Relaxed structures from a DFT study of an adlayer of atomic Ta on N-terminated ε-TaN(10-11)

They can include metastable forms and reference structures, such as a clean host or a free molecule. Learned potentials proposed many of the starting structures, and made any amorphous part.

A slab (N48Ta66), relaxed in rev-vdW-DF2 with the first 56 atoms held:
114
Lattice="10.7408 0 0 0 10.4199 0 0 0 25" pbc="T T F"
N 3.712 1.023 6
N 9.083 3.628 6
N 3.712 6.233 6
N 9.083 8.838 6
Ta 5.541 0 6.553
Ta 0.17 2.605 6.553
Ta 5.541 5.21 6.553
Ta 0.17 7.815 6.553
Ta 2.224 0 6.961
N 7.594 0.559 6.961
Ta 7.594 2.605 6.961
N 2.224 3.164 6.961
Ta 2.224 5.21 6.961
N 7.594 5.769 6.961
Ta 7.594 7.815 6.961
N 2.224 8.374 6.961
Ta 9.648 0 7.369
Ta 4.277 2.605 7.369
Ta 9.648 5.21 7.369
Ta 4.277 7.815 7.369
N 0.735 1.023 7.922
N 6.106 3.628 7.922
N 0.735 6.233 7.922
N 6.106 8.838 7.922
N 5.292 1.023 8.447
N 10.662 3.628 8.447
N 5.292 6.233 8.447
N 10.662 8.838 8.447
Ta 7.12 0 9
Ta 1.75 2.605 9
Ta 7.12 5.21 9
Ta 1.75 7.815 9
Ta 3.803 0 9.408
N 9.174 0.559 9.408
Ta 9.174 2.605 9.408
N 3.803 3.164 9.408
Ta 3.803 5.21 9.408
N 9.174 5.769 9.408
Ta 9.174 7.815 9.408
N 3.803 8.374 9.408
Ta 0.486 0 9.816
Ta 5.857 2.605 9.816
Ta 0.486 5.21 9.816
Ta 5.857 7.815 9.816
N 2.315 1.023 10.369
N 7.685 3.628 10.369
N 2.315 6.233 10.369
N 7.685 8.838 10.369
N 6.872 1.023 10.894
N 1.501 3.628 10.894
N 6.872 6.233 10.894
N 1.501 8.838 10.894
Ta 8.7 0 11.447
Ta 3.33 2.605 11.447
Ta 8.7 5.21 11.447
Ta 3.33 7.815 11.447
N 0.031 0.569 11.827
N 0.031 5.779 11.827
Ta 5.39 0.001 11.872
Ta 0.028 2.603 11.862
N 5.381 3.17 11.873
Ta 5.39 5.211 11.873
Ta 0.028 7.813 11.863
N 5.381 8.38 11.873
Ta 7.432 2.596 12.253
Ta 2.088 5.198 12.273
Ta 7.432 7.806 12.253
Ta 2.088 10.408 12.272
N 9.261 8.846 12.75
N 3.915 1.036 12.815
N 9.261 3.636 12.75
N 3.915 6.246 12.816
N 8.416 0.98 13.291
N 8.416 6.19 13.291
N 3.044 3.592 13.405
N 3.044 8.802 13.405
Ta 10.303 5.182 13.854
Ta 10.303 10.392 13.854
Ta 4.929 2.648 13.956
Ta 4.929 7.858 13.955
N 1.604 0.549 14.276
N 6.987 3.12 14.29
N 1.604 5.76 14.277
N 6.987 8.33 14.289
Ta 1.506 2.597 14.433
Ta 6.987 5.164 14.416
Ta 1.506 7.807 14.434
Ta 6.987 10.373 14.416
Ta 9.073 2.563 14.603
Ta 9.073 7.773 14.602
Ta 3.688 0.013 14.698
Ta 3.688 5.223 14.699
N 5.474 1.117 15.258
N 5.474 6.327 15.258
N 10.654 3.734 15.397
N 10.654 8.944 15.398
Ta 1.262 0.001 16.323
Ta 1.261 5.211 16.322
Ta 7.027 2.382 16.361
Ta 9.1 5.18 16.411
Ta 7.028 7.591 16.361
Ta 9.099 10.391 16.411
Ta 10.331 2.491 17.095
Ta 10.328 7.702 17.096
Ta 4.677 1.105 17.201
Ta 2.274 2.535 17.242
Ta 4.657 3.781 17.228
Ta 4.678 6.315 17.202
Ta 2.272 7.742 17.244
Ta 4.654 8.991 17.225
Ta 7.012 4.933 17.929
Ta 7.01 10.141 17.928
Ta 2.623 5.011 18.639
Ta 2.623 10.22 18.639

A slab (N48Ta66), relaxed in rev-vdW-DF2 with the first 56 atoms held:
114
Lattice="10.7408 0 0 0 10.4199 0 0 0 25" pbc="T T F"
N 3.712 1.023 6
N 9.083 3.628 6
N 3.712 6.233 6
N 9.083 8.838 6
Ta 5.541 0 6.553
Ta 0.17 2.605 6.553
Ta 5.541 5.21 6.553
Ta 0.17 7.815 6.553
Ta 2.224 0 6.961
N 7.594 0.559 6.961
Ta 7.594 2.605 6.961
N 2.224 3.164 6.961
Ta 2.224 5.21 6.961
N 7.594 5.769 6.961
Ta 7.594 7.815 6.961
N 2.224 8.374 6.961
Ta 9.648 0 7.369
Ta 4.277 2.605 7.369
Ta 9.648 5.21 7.369
Ta 4.277 7.815 7.369
N 0.735 1.023 7.922
N 6.106 3.628 7.922
N 0.735 6.233 7.922
N 6.106 8.838 7.922
N 5.292 1.023 8.447
N 10.662 3.628 8.447
N 5.292 6.233 8.447
N 10.662 8.838 8.447
Ta 7.12 0 9
Ta 1.75 2.605 9
Ta 7.12 5.21 9
Ta 1.75 7.815 9
Ta 3.803 0 9.408
N 9.174 0.559 9.408
Ta 9.174 2.605 9.408
N 3.803 3.164 9.408
Ta 3.803 5.21 9.408
N 9.174 5.769 9.408
Ta 9.174 7.815 9.408
N 3.803 8.374 9.408
Ta 0.486 0 9.816
Ta 5.857 2.605 9.816
Ta 0.486 5.21 9.816
Ta 5.857 7.815 9.816
N 2.315 1.023 10.369
N 7.685 3.628 10.369
N 2.315 6.233 10.369
N 7.685 8.838 10.369
N 6.872 1.023 10.894
N 1.501 3.628 10.894
N 6.872 6.233 10.894
N 1.501 8.838 10.894
Ta 8.7 0 11.447
Ta 3.33 2.605 11.447
Ta 8.7 5.21 11.447
Ta 3.33 7.815 11.447
Ta 5.373 0.008 11.851
N 0.014 0.555 11.855
Ta 0.015 2.603 11.863
N 5.388 3.176 11.86
Ta 5.373 5.218 11.851
N 0.014 5.765 11.855
Ta 0.015 7.813 11.863
N 5.389 8.386 11.861
Ta 2.067 5.2 12.247
Ta 2.067 10.41 12.247
Ta 7.448 2.619 12.281
Ta 7.448 7.829 12.281
N 3.895 1.04 12.816
N 9.268 3.622 12.784
N 3.894 6.25 12.817
N 9.268 8.832 12.784
N 8.43 1.007 13.325
N 3.066 3.594 13.339
N 8.431 6.217 13.325
N 3.067 8.804 13.339
Ta 10.257 5.173 13.9
Ta 10.257 10.382 13.901
Ta 4.967 2.626 13.955
Ta 4.966 7.836 13.955
N 1.553 0.516 14.199
N 1.553 5.726 14.199
Ta 6.869 0.058 14.263
N 7.01 3.219 14.301
Ta 6.869 5.268 14.263
N 7.01 8.428 14.301
Ta 1.593 2.549 14.358
Ta 1.594 7.759 14.358
Ta 9.095 2.563 14.709
Ta 3.621 5.157 14.662
Ta 9.096 7.772 14.709
Ta 3.622 10.367 14.661
N 5.357 1.035 15.374
N 0.09 3.592 15.391
N 5.356 6.244 15.374
N 0.091 8.8 15.391
Ta 1.105 0.113 16.195
Ta 1.103 5.325 16.195
Ta 7.611 3.976 16.502
Ta 7.612 9.186 16.5
Ta 3.865 2.096 16.697
Ta 3.863 7.309 16.696
Ta 5.201 4.492 16.831
Ta 5.202 9.702 16.83
Ta 9.332 1.001 16.971
Ta 6.6 1.588 17.019
Ta 9.328 6.211 16.971
Ta 6.598 6.799 17.018
Ta 1.393 2.627 17.207
Ta 1.393 7.836 17.212
Ta 9.878 3.638 17.496
Ta 9.878 8.848 17.496
Ta 2.957 4.858 17.965
Ta 2.958 10.066 17.968
